Relaxed surfaces of Ca3HfSi2O9 (P21/c)

Miller indices refer to the conventional cell with roughly a = 7.3 Å, b = 10.2 Å, c = 10.9 Å, beta = 109.0°. A slab's termination, or an adsorbate's site, needn't be the most stable one. Unless it was free, the lattice is the bulk crystal's, which may come from another functional.

A (120) slab (36 Ca, 12 Hf, 108 O and 24 Si atoms), relaxed in r2SCAN with the first 82 atoms held:
180
Lattice="10.8804 0 0 -4.8137 17.2426 0 0 0 29.3193" pbc="T T F"
Si 0.387 12.61 11.803
O 1.601 13.703 11.828
Ca -2.733 11.399 11.885
O -1.462 9.467 12.011
O 3.304 1.538 12.06
Hf 6.405 8.006 12.089
Si 5.148 4.67 12.154
O 0.799 5.909 12.233
Ca 2.185 3.626 12.253
O 6.239 5.864 12.293
O 6.337 9.991 12.283
Ca 1.475 0.388 12.923
O 3.389 11.266 12.893
O -1.953 15.349 12.943
O 3.487 15.393 12.883
Si 4.578 16.587 13.022
O 0.356 2.477 13.116
Hf 3.322 13.251 13.087
O 0.308 11.79 13.165
O 8.126 7.554 13.348
Ca 1.579 9.858 13.291
Si -1.54 8.647 13.373
Ca 5.114 1.544 13.523
O 8.155 2.882 13.545
O 4.858 3.849 13.501
O 0.523 16.403 13.465
O 2.686 7.389 13.567
Ca 8.11 5.171 13.73
O 5.963 16.186 13.753
O 5.335 8.026 13.922
O -0.106 8.071 13.862
Ca -3.824 14.158 14.005
O 8.62 0.293 14.149
O -2.989 12.014 14.106
Si -0.862 15.811 14.052
Ca 5.218 10.753 14.237
Hf 0.965 6.304 14.348
O 4.938 13.157 14.388
O 1.905 4.435 14.522
Si 3.9 7.715 14.61
Si 8.234 1.8 14.709
O -1.926 9.601 14.667
O -1.634 17.156 14.653
O -0.652 5.08 14.798
O 2.381 13.6 14.931
Hf 0.288 3.21 14.972
Ca 2.101 16.004 15.083
O 3.514 9.222 15.17
O -0.572 14.743 15.213
Si -2.699 10.946 15.267
Ca 0.263 12.599 15.314
O 6.799 1.488 15.398
O 1.359 1.443 15.457
Ca 4.023 4.343 15.589
O 1.357 10.571 15.566
O 9.448 2.125 15.753
O 7.275 5.666 15.818
O 3.978 6.633 15.774
Ca 7.019 7.97 15.797
Si 2.793 0.867 15.947
O 6.797 10.354 15.854
O 4.008 1.96 15.972
Ca 5.741 16.899 16.029
O 0.897 7.038 16.203
Hf 3.998 13.506 16.233
O -3.869 14.967 16.155
Si 2.741 10.17 16.298
Ca -0.222 9.126 16.396
O -1.608 11.409 16.376
O 3.832 11.364 16.436
O 3.93 15.491 16.426
O 5.894 3.651 17.027
O 0.983 16.766 17.037
O 0.454 3.606 17.086
Ca -0.932 5.888 17.066
Hf 5.729 1.509 17.23
Si 6.985 4.845 17.165
O 2.715 0.047 17.308
O -2.051 7.977 17.259
Ca -0.828 15.358 17.434
O 5.719 13.054 17.491
Si -3.947 14.147 17.516
O -3.202 11.773 7.464
Ca -3.801 13.819 7.756
O 1.807 4.196 8.23
O 6.132 9.696 8.464
O 5.564 5.953 8.689
Si 7.084 10.988 8.728
O 0.226 9.968 8.795
Ca -0.941 11.995 8.906
O -2.066 14.149 8.926
O 0.055 1.963 9.029
Ca 3.95 4.161 9.016
Hf 5.726 7.821 9.139
O 5.107 2 9.245
Si 1.134 3.142 9.216
O 2.913 10.445 9.35
O 5.761 14.757 9.364
O 6.136 12.141 9.57
O -2.563 10.634 9.713
Ca 5.937 17.102 9.683
O 2.495 2.437 9.855
O 7.795 2.658 9.898
Si 1.427 10.217 9.862
O -0.605 6.467 9.957
Ca -1.165 8.623 9.955
Ca 7.571 5.149 10.077
O 7.319 7.605 10.243
Si 6.314 2.267 10.333
Hf 3.68 0.832 10.353
O -0.381 16.139 10.434
O 0.799 11.641 10.532
Si 5.853 13.568 10.468
O -2.892 16.846 10.53
O 0.489 4.004 10.556
Hf -1.993 14.947 10.729
O 4.731 8.104 10.803
Ca 4.435 10.795 10.834
O 5.84 3.732 10.99
Si -0.279 5.401 11.083
O 1.425 9.085 11.062
Ca 2.554 7.147 11.269
O -1.048 13.158 11.288
O 4.559 13.186 11.339
O 6.07 1.074 11.41
O 3.756 5.126 11.407
Ca 9.49 2.533 11.52
O -3.746 13.794 11.452
Ca 1.576 15.992 11.511
O 9.686 0.151 11.653
O 9.192 4.846 11.69
O 2.942 4.669 17.629
O 2.447 9.363 17.666
Ca 2.644 6.981 17.799
Ca 5.744 10.765 17.809
O 8.377 4.389 17.912
O 6.064 8.441 17.909
O 0.185 12.963 17.867
Ca 9.58 2.368 18.05
O -2.513 13.599 18.031
O 2.761 13.571 17.98
Si 1.532 4.113 18.236
O 10.708 0.43 18.257
O 6.294 5.782 18.329
O 7.403 1.41 18.516
Ca 2.885 15.963 18.485
Hf -1.567 11.811 18.591
O 0.764 5.511 18.763
O -0.669 9.912 18.789
O 6.521 15.116 18.787
O 7.701 10.619 18.885
Si 1.467 13.19 18.851
Si 5.819 7.248 18.987
Hf 8.453 8.683 18.966
O 4.814 1.909 19.076
Ca 4.563 4.366 19.243
Ca 2.418 0.891 19.364
O 1.858 3.047 19.362
O 4.338 6.857 19.422
O -1.242 7.078 19.465
Si 5.893 16.54 19.457
Ca 1.383 9.655 19.636
O -0.997 16.123 19.606
O 1.184 14.617 19.749
O 1.558 12 19.955
O 4.406 16.312 19.969
Si 0.119 6.373 20.103
O 7.027 7.515 20.074
Hf 6.408 1.694 20.18
Ca 8.183 5.353 20.303
O 1.198 7.552 20.291
O -1.495 12.608 20.393
Ca -2.62 14.762 20.413
O -3.786 16.79 20.524
O 6.569 3.561 20.63
Si 0.236 15.769 20.592
O 1.187 17.061 20.855
O -0.554 5.318 21.089
Ca 0.24 12.938 21.563
O -0.359 14.984 21.855

A (11-1) slab (24 Ca, 8 Hf, 72 O and 16 Si atoms), relaxed in r2SCAN with the first 49 atoms held:
120
Lattice="10.9187 0 0 2.4749 12.4388 0 0 0 27.1594" pbc="T T F"
O 9.97 9.055 11.324
O 5.203 5.717 11.479
Ca 6.383 1.146 11.681
O 8.394 6.338 11.835
Si 8.961 10.24 11.78
O 4.172 12.418 11.927
O 4.743 9.412 11.999
Ca 6.391 7.589 12.08
Hf 5.873 11.244 12.139
O 1.111 3.59 12.206
Si 5.16 4.301 12.203
Si 3.242 8.84 12.237
O 7.459 9.75 12.195
O 2.092 9.959 12.433
O 6.663 3.727 12.491
O 11.116 6.878 12.549
Ca 2.748 2.043 12.645
O 4.419 0.426 12.703
Ca 2.161 5.655 12.812
O 9.379 3.775 12.88
O 9.633 10.651 13.233
Ca 13.088 12.154 13.174
Si 10.879 3.332 13.313
O 3.115 7.698 13.355
O 4.151 4.256 13.472
Ca 11.373 8.95 13.685
O 7.337 0.847 13.773
O 11.007 1.856 13.926
Ca 9.445 6.191 14.015
O 5.748 10.885 14.227
O 6.785 7.443 14.344
Si 9.939 11.809 14.387
Ca 7.73 2.987 14.525
O 11.185 4.491 14.466
O 11.439 11.366 14.819
Ca 7.739 9.486 14.887
O 3.005 2.277 14.996
Ca 4.676 0.659 15.054
O 9.702 8.264 15.15
O 3.237 11.414 15.208
O 7.807 5.182 15.267
O 2.441 5.391 15.504
Si 6.657 6.301 15.462
Si 4.739 10.84 15.496
O 8.789 11.551 15.493
Hf 4.026 3.897 15.56
Ca 3.508 7.552 15.619
O 5.157 5.73 15.701
O 5.727 2.723 15.772
O 6.992 6.808 7.584
Ca 8.753 5.675 8.121
O 7.079 9.532 8.167
O 8.467 0.807 8.599
Ca 6.948 2.448 8.608
O 4.59 3.578 8.618
O 3.423 7.182 8.553
Si 7.291 8.01 8.652
Ca 5.246 5.782 9.048
Ca 7.61 11.487 8.991
O 8.812 7.613 9.206
O 3.09 10.978 9.199
Ca 4.641 9.3 9.257
O 7.351 4.499 9.386
O 10.884 1.745 9.512
O 11.703 7.594 9.501
O 5.286 1.277 9.559
Si 4.189 2.485 9.702
Si 2.332 7.063 9.715
O 2.646 1.941 9.813
O 6.201 7.784 9.85
Si 9.365 1.163 9.882
Hf 1.313 0.147 9.998
Ca 1.032 3.783 9.968
O 9.986 5.051 10.071
O 5.658 11.469 10.084
Ca 12.136 10.152 10.219
O 2.254 5.629 10.46
O 8.41 2.287 10.667
O 2.875 8.285 10.731
Hf 10.135 7.066 10.791
O 8.961 11.463 10.766
O 12.302 12.389 10.902
Hf 8.297 4.395 11.144
O 4.468 3.076 11.263
Si 11.842 4.885 15.923
O 12.404 8.734 15.888
Ca 1.131 1.389 16.123
O 4.804 9.382 16.133
O 10.798 6.013 16.413
O 5.432 12.049 16.454
O 8.861 2.814 16.57
Hf 12.581 10.652 16.677
O 1.016 3.642 16.938
Hf 10.649 8.169 16.931
O 6.999 6.806 16.986
O 10.019 0.416 17.119
Si 8.824 1.399 17.24
O 7.675 9.398 17.232
Ca 8.756 5.114 17.414
O 10.741 10.122 17.48
Hf 5.924 2.604 17.716
O 4.217 3.736 17.651
O 4.817 0.855 17.761
Ca 8.745 11.266 17.807
Si 3.333 0.142 18.033
O 7.468 1.043 17.968
O 3.686 7.355 18.036
Si 7.598 7.997 18.012
O 2.89 10.419 18.056
O 9.107 7.403 18.198
O 2.229 1.277 18.293
O 6.896 4.123 18.451
Ca 5.406 5.879 18.477
O 11.921 7.458 18.515
Ca 4.871 9.514 18.453
Si 2.383 6.798 18.745
Ca 2.266 3.409 18.755
O 6.077 11.342 18.967
O 6.489 7.864 19.162
O 2.631 5.486 19.567

A (012) slab (36 Ca, 12 Hf, 108 O and 24 Si atoms), relaxed in r2SCAN:
180
Lattice="7.2945 0 0 3.59 23.1528 0 0 0 28.6826" pbc="T T F"
Ca 2.687 6.32 8.04
Ca 2.892 11.293 8.15
O 2.873 4.089 8.264
Hf 6.254 5.515 8.328
O 8.431 12.705 8.273
O 6.322 3.496 8.473
O 7.85 6.509 8.459
O 2.839 9.066 8.512
O 4.495 12.736 8.524
O 8.093 15.43 8.472
O 7.988 21.065 8.512
O 4.742 6.573 8.628
O 6.124 9.679 8.641
O 4.667 15.423 8.565
Ca 9.964 22.494 8.591
O 1.146 0.319 8.701
Ca 6.392 16.922 8.694
O 4.509 18.237 8.655
O 5.297 20.8 8.737
O 4.435 0.63 8.834
Ca 6.461 11.818 8.841
Ca 2.752 16.785 8.837
O 8.282 18.321 8.891
Hf 6.413 22.497 8.853
Si 8.441 14.05 9.187
Si 4.267 14.106 9.349
Si 4.42 19.644 9.388
Si 8.52 19.823 9.403
O 10.158 20.222 9.395
Si 2.59 3.841 9.802
O 2.672 14.258 9.793
Si 6.78 3.503 10.021
Si 2.471 9.299 10.044
Si 6.571 9.294 10.111
O 1.071 3.217 10.154
O 8.182 8.967 10.238
O 6.421 5.09 10.386
O 2.611 5.328 10.506
O 2.729 10.863 10.47
O 7.559 13.734 10.547
O 3.421 2.764 10.733
Hf 4.608 1.021 10.791
O 6.54 22.82 10.806
O 9.786 22.92 10.824
Ca 0.908 0.926 10.898
Ca 8.142 6.654 10.856
O 4.865 13.934 10.867
Ca 4.487 6.462 10.956
O 6.08 8.024 11.001
O 6.404 10.707 10.978
O 6.26 16.75 11.004
O 4.76 19.536 10.999
O 8.142 19.9 10.997
O 6.168 2.458 11.07
O 3.01 16.975 11.108
O 3.071 8.283 11.173
Ca 4.547 11.708 11.845
Ca 8.258 11.682 11.934
Ca 8.246 17.772 11.931
Hf 6.395 14.938 11.979
Hf 4.641 17.685 12.013
Ca 10.029 20.947 12.038
Ca 2.881 14.92 12.134
Ca 6.397 20.911 12.218
O 2.818 12.753 12.887
O 8.057 15.584 12.867
O 4.355 1.27 12.972
O 4.847 15.861 13.049
O 1.107 1.513 13.143
O 6.237 13.033 13.082
O 4.525 22.012 13.066
Ca 2.782 3.085 13.183
O 1.356 7.082 13.209
Hf 2.816 8.618 13.247
Ca 6.444 8.612 13.171
O 3.244 18.671 13.241
O 6.131 18.691 13.208
O 0.889 4.436 13.252
O 4.182 6.985 13.281
O 8.507 9.814 13.251
O 8.252 21.758 13.279
O 4.435 9.944 13.371
Ca 6.458 2.884 13.469
O 4.645 4.355 13.728
Si 4.804 0.039 13.952
Si 0.708 0.172 13.954
Si 8.038 5.816 14.029
O 6.459 6.308 14.045
Si 4.876 5.865 14.213
O 6.386 0.436 14.3
O 8.318 18.346 14.382
Si 2.533 12.917 14.47
O 8.244 12.473 14.637
Si 6.666 12.965 14.654
Si 6.701 18.61 14.728
Si 9.9 18.742 14.731
O 2.764 14.427 14.955
Ca 8.245 15.898 15.214
O 2.974 8.837 15.311
O 4.165 0.111 15.441
O 6.196 8.968 15.432
Hf 4.592 10.164 15.435
O 3.227 11.797 15.402
O 6.52 14.345 15.43
O 10.042 20.177 15.404
O 1.278 0.091 15.475
Ca 8.26 10.17 15.511
O 6.053 11.7 15.473
Ca 4.627 15.697 15.5
O 6.302 17.268 15.539
O 2.562 2.921 15.634
O 1.172 5.748 15.601
O 6.474 19.923 15.617
O 3.054 17.512 15.711
O 6.646 3.198 15.816
O 4.591 6.028 15.796
Ca 4.528 3.861 16.549
Ca 4.602 21.023 16.465
Ca 8.265 20.987 16.645
Hf 2.768 1.096 16.669
Hf 1.013 3.843 16.703
Ca 6.445 7.1 16.749
Ca 6.458 1.01 16.752
Ca 2.862 7.073 16.837
O 4.338 10.498 17.509
O 4.399 1.807 17.574
O 8.535 16.323 17.612
O 1.148 2.031 17.679
O 8.299 8.074 17.704
O 8.623 10.758 17.682
Ca 2.922 12.32 17.726
O 10.151 22.034 17.685
O 6.239 22.398 17.683
O 2.544 4.847 17.816
Ca 6.562 12.127 17.827
Ca 6.501 17.856 17.785
O 3.988 16.018 17.95
Hf 2.801 17.761 17.891
O 8.507 19.015 17.859
O 4.459 19.114 17.877
O 7.145 5.048 18.135
O 4.68 7.918 18.212
O 4.798 13.454 18.176
O 8.283 13.692 18.296
O 6.522 9.815 18.444
O 6.338 15.564 18.528
Si 4.938 9.483 18.639
Si 8.133 9.487 18.571
Si 7.923 15.278 18.662
O 4.737 4.524 18.89
Si 4.819 14.941 18.881
Si 3.141 4.675 19.334
O 8.135 21.712 19.288
Si 9.774 22.112 19.279
Si 6.579 22.29 19.295
Si 6.263 4.732 19.495
O 6.421 0.46 19.792
Ca 4.657 1.996 19.846
Ca 8.242 6.964 19.842
O 2.974 18.151 19.849
Hf 4.586 19.437 19.83
O 5.702 21.134 19.945
O 2.9 0.545 20.028
Ca 1.017 1.86 19.989
O 8.579 9.103 20.042
O 6.263 18.463 19.982
O 2.741 3.358 20.117
O 2.667 12.209 20.054
Ca 8.329 19.44 20.091
O 6.61 3.352 20.211
O 2.914 6.046 20.159
O 4.569 9.716 20.17
O 6.853 12.272 20.223
O 8.381 15.286 20.209
O 10.305 20.869 20.171
O 6.272 6.077 20.409
Hf 8.449 13.267 20.354
O 4.536 14.692 20.419
Ca 4.517 7.488 20.532
Ca 4.722 12.462 20.643

A (011) slab (24 Ca, 8 Hf, 72 O and 16 Si atoms), relaxed in r2SCAN with the first 64 atoms held:
120
Lattice="7.2945 0 0 3.59 14.5991 0 0 0 31.374" pbc="T T F"
O 2.862 0.099 11.792
O 6.184 0.311 12.029
O 4.815 7.209 12.046
O 8.136 7.421 12.282
Hf 4.622 5.066 12.395
Ca 8.233 5.132 12.417
O 0.712 2.843 12.766
O 6.551 10.23 12.756
O 4.756 3.05 12.874
O 9.802 10.341 12.962
Hf 8.172 11.43 13.34
O 4.499 13.923 13.28
Si 6.109 14.337 13.33
Ca 4.561 11.453 13.405
Si 10.211 14.351 13.501
Ca 2.745 8.105 13.565
Ca 6.389 8.046 13.672
O 3.212 5.646 13.871
O 6.067 5.619 13.9
O 6.727 12.94 13.877
O 9.582 12.912 13.905
O 2.76 1.011 14.276
O 6.441 0.861 14.627
O 4.555 8.848 14.809
O 8.295 5.031 14.888
Ca 0.95 2.262 15.007
O 8.236 8.5 14.962
Ca 4.594 2.156 15.067
Si 6.685 5.086 15.302
Si 2.583 5.256 15.314
O 7.979 11.102 15.486
O 6.341 3.552 15.679
O 4.658 11.341 15.695
O 3.02 3.79 15.888
Si 8.416 9.637 16.06
Si 4.314 9.807 16.072
Ca 6.405 12.737 16.307
O 2.763 6.393 16.412
Ca 10.049 12.631 16.367
O 2.704 9.862 16.486
O 6.444 6.044 16.565
O 4.558 14.031 16.747
O 8.239 13.882 17.098
O 1.417 1.98 17.469
O 4.272 1.953 17.497
O 7.787 9.246 17.503
O 4.932 9.274 17.474
Ca 4.61 6.847 17.702
Ca 8.254 6.788 17.809
Si 0.788 0.542 17.873
Si 4.89 0.555 18.044
Ca 6.438 3.44 17.969
Hf 2.827 3.463 18.034
O 6.5 0.97 18.094
O 1.197 4.552 18.412
O 6.243 11.843 18.5
O 4.448 4.663 18.618
O 2.992 12.05 18.608
Ca 2.766 9.761 18.957
Hf 6.377 9.827 18.979
O 2.862 7.472 19.092
O 6.184 7.684 19.328
O 4.815 14.582 19.345
O 4.546 0.194 19.582
O 7.99 3.544 8.284
O 4.701 3.595 8.297
O 1.008 0.568 8.389
O 4.5 0.646 8.373
Si 1.112 2.093 8.849
Si 4.303 2.144 8.867
Ca 6.371 4.994 8.966
Ca 2.758 4.853 9.051
O 2.7 2.423 9.286
O 4.556 6.517 9.44
O 8.207 6.426 9.77
O 7.877 9.189 10.243
O 5.007 9.159 10.273
O 0.509 1.933 10.391
O 4.844 2.009 10.434
Ca 4.547 14.235 10.41
Ca 8.205 14.306 10.382
Si 4.384 7.663 10.524
Si 8.453 7.707 10.691
O 2.787 8.119 10.722
Ca 2.775 10.426 10.679
Hf 6.41 10.551 10.827
O 4.814 11.806 10.933
O 6.246 4.504 11.237
O 8.047 11.851 11.232
O 2.984 4.686 11.33
Ca 2.754 2.427 11.666
Hf 6.369 2.49 11.719
Hf 4.63 12.403 19.655
Ca 8.245 12.466 19.708
O 8.015 10.207 20.044
O 2.951 3.042 20.142
O 4.753 10.389 20.137
O 6.185 3.087 20.441
Hf 4.589 4.342 20.547
Ca 8.224 4.466 20.695
O 8.212 6.774 20.652
Si 2.546 7.186 20.683
Si 6.615 7.23 20.85
O 6.155 12.884 20.94
Ca 2.794 0.587 20.992
Ca 6.452 0.658 20.964
O 3.195 12.96 20.983
O 3.122 5.704 21.131
O 5.992 5.734 21.101
O 2.792 8.467 21.604
O 6.442 8.376 21.934
O 8.299 12.47 22.088
Ca 8.241 10.04 22.323
Ca 4.628 9.899 22.408
Si 6.696 12.749 22.507
Si 9.887 12.8 22.525
O 6.499 14.247 23.001
O 9.991 14.325 22.985
O 3.009 11.349 23.09
O 6.298 11.298 23.077
